Relaxed structures from a DFT study of N on O's site in amorphous In-Zn oxide (In:Zn = 1:1)

They can include metastable forms and reference structures, such as a clean host or a free molecule. Learned potentials proposed many of the starting structures, and made any amorphous part.

A periodic cell (In36NO89Zn36, charge -1), relaxed in HSE06:
162
Lattice="12.7836 0 0 0 12.7836 0 0 0 12.7836" pbc="T T T"
O 8.205 5.275 0.205
O 5.369 6.957 0.198
O 2.185 3.74 0.285
Zn 8.733 0.77 0.446
In 10.369 5.55 0.362
Zn 0.965 2.257 0.453
Zn 6.045 2.458 0.496
In 7.554 7.272 0.497
O 10.757 1.021 0.561
O 9.718 7.666 0.587
In 4.083 12.572 0.576
Zn 1.549 10.322 0.736
Zn 5.624 9.776 0.84
O 12.19 6.357 0.902
O 7.938 2.603 1.015
O 2.516 6.675 1.003
In 11.659 8.369 1.241
O 10.858 10.412 1.215
Zn 10.74 2.801 1.384
In 1.089 5.163 1.436
In 11.95 12.373 1.506
O 12.574 3.453 1.641
O 5.451 4.04 1.569
In 8.776 10.441 1.574
O 7.242 9.048 1.655
O 0.776 0.9 1.888
O 4.199 8.849 1.879
O 2.715 11.43 1.881
O 5.49 11.618 1.964
O 8.566 12.479 1.982
O 3.796 1.25 2.109
In 7.802 4.421 2.149
Zn 5.031 6.972 2.159
O 0.663 9.232 2.166
O 10.002 4.418 2.253
O 7.003 6.494 2.569
In 3.932 3.25 2.722
In 2.318 7.927 2.698
O 2.084 3.945 3.142
In 4.218 10.442 3.239
In 2.282 0.214 3.266
In 5.697 0.469 3.335
O 0.884 6.425 3.308
In 0.334 2.568 3.445
O 11.6 11.792 3.515
Zn 7.158 8.233 3.557
O 11.109 8.352 3.552
O 10.907 1.779 3.692
Zn 12.321 9.956 3.722
O 3.928 6.785 3.795
O 8.78 10.286 3.763
In 9.42 12.5 3.795
O 5.388 2.4 3.969
O 8.177 3.956 4.157
In 10.227 3.635 4.437
In 11.835 6.594 4.351
O 2.86 9.256 4.394
O 5.74 9.407 4.396
O 4.085 12.268 4.369
O 7.295 12.687 4.532
N 1.103 1.077 4.759
O 12.445 4.16 4.811
Zn 9.73 8.95 4.838
Zn 7.129 10.702 4.834
Zn 11.975 0.43 4.914
In 1.548 5.219 4.903
Zn 6.641 3.247 5.122
Zn 8.103 5.817 5.123
Zn 4.427 5.609 5.223
O 10.166 5.742 5.187
O 8.092 7.851 5.327
Zn 4.395 8.25 5.272
O 6.213 5.167 5.453
O 3.147 4.306 5.689
O 12.752 9.936 5.663
Zn 1.885 10.232 5.691
O 9.844 12.453 5.765
O 0.347 6.67 5.992
Zn 4.166 12.624 6.288
O 10.434 2.893 6.53
Zn 11.198 11.107 6.477
In 7.907 0.113 6.643
O 7.211 2.244 6.675
O 7.485 10.752 6.731
O 2.437 11.763 6.669
Zn 12.148 3.799 6.83
O 10.208 9.455 6.787
O 12.174 0.018 6.927
In 1.39 0.853 6.897
O 4.719 7.122 6.865
Zn 0.405 8.376 6.898
O 8.272 5.036 7.121
Zn 10.032 5.973 7.177
O 5.831 12.727 7.207
In 8.12 8.887 7.313
O 3.52 1.516 7.355
O 2.273 8.959 7.43
O 0.909 2.883 7.547
In 6.24 5.596 7.494
Zn 5.57 1.877 7.699
In 2.912 3.642 7.666
Zn 10.996 1.221 7.841
In 8.755 3.094 7.808
O 5.05 3.939 8.031
O 2.297 5.656 8.049
O 9.077 0.972 8.224
O 11.511 5.149 8.163
O 9.204 7.352 8.298
Zn 2.399 10.751 8.313
In 3.288 7.431 8.444
Zn 6.109 11.161 8.398
Zn 10.651 8.682 8.653
O 12.478 8.062 8.751
O 6.787 9.292 8.918
In 0.488 6.035 8.971
O 1.496 0.559 9.112
O 4.146 11.389 9.102
O 11.398 2.271 9.49
O 6.563 6.018 9.46
In 3.535 0.748 9.554
Zn 0.658 2.434 9.606
O 5.42 1.635 9.686
O 8.868 3.995 9.708
Zn 8.517 6.054 9.724
O 2.941 2.963 9.809
O 7.382 11.927 9.817
O 1.299 10.61 9.879
Zn 9.165 0.078 9.964
In 4.949 3.756 10.093
In 11.022 4.258 10.142
Zn 6.142 7.79 10.077
O 4.246 8.243 10.147
O 9.833 9.575 10.178
O 0.393 4.431 10.331
O 1.788 7.125 10.321
In 0.697 8.819 10.638
O 10.993 12.408 10.596
In 7.659 10.099 10.816
Zn 6.577 0.573 10.892
O 10.192 6.104 10.903
In 3.809 10.338 10.877
In 0.887 12.393 10.923
Zn 2.164 4.218 11.223
O 3.878 5.266 11.216
O 7.702 8.01 11.32
O 8.416 1.311 11.371
Zn 11.238 1.452 11.409
Zn 9.937 7.972 11.352
O 0.45 1.568 11.517
O 3.062 12.363 11.516
In 8.347 3.422 11.733
O 6.246 3.694 11.658
O 5.638 10.341 11.831
In 10.821 10.726 11.78
In 3.333 7.247 11.936
O 11.869 8.834 11.887
O 10.473 3.576 12.137
O 2.432 9.264 12.097
O 8.765 10.986 12.333
O 5.624 0.811 12.541
O 0.152 11.439 12.634
Zn 5.215 5.061 12.681
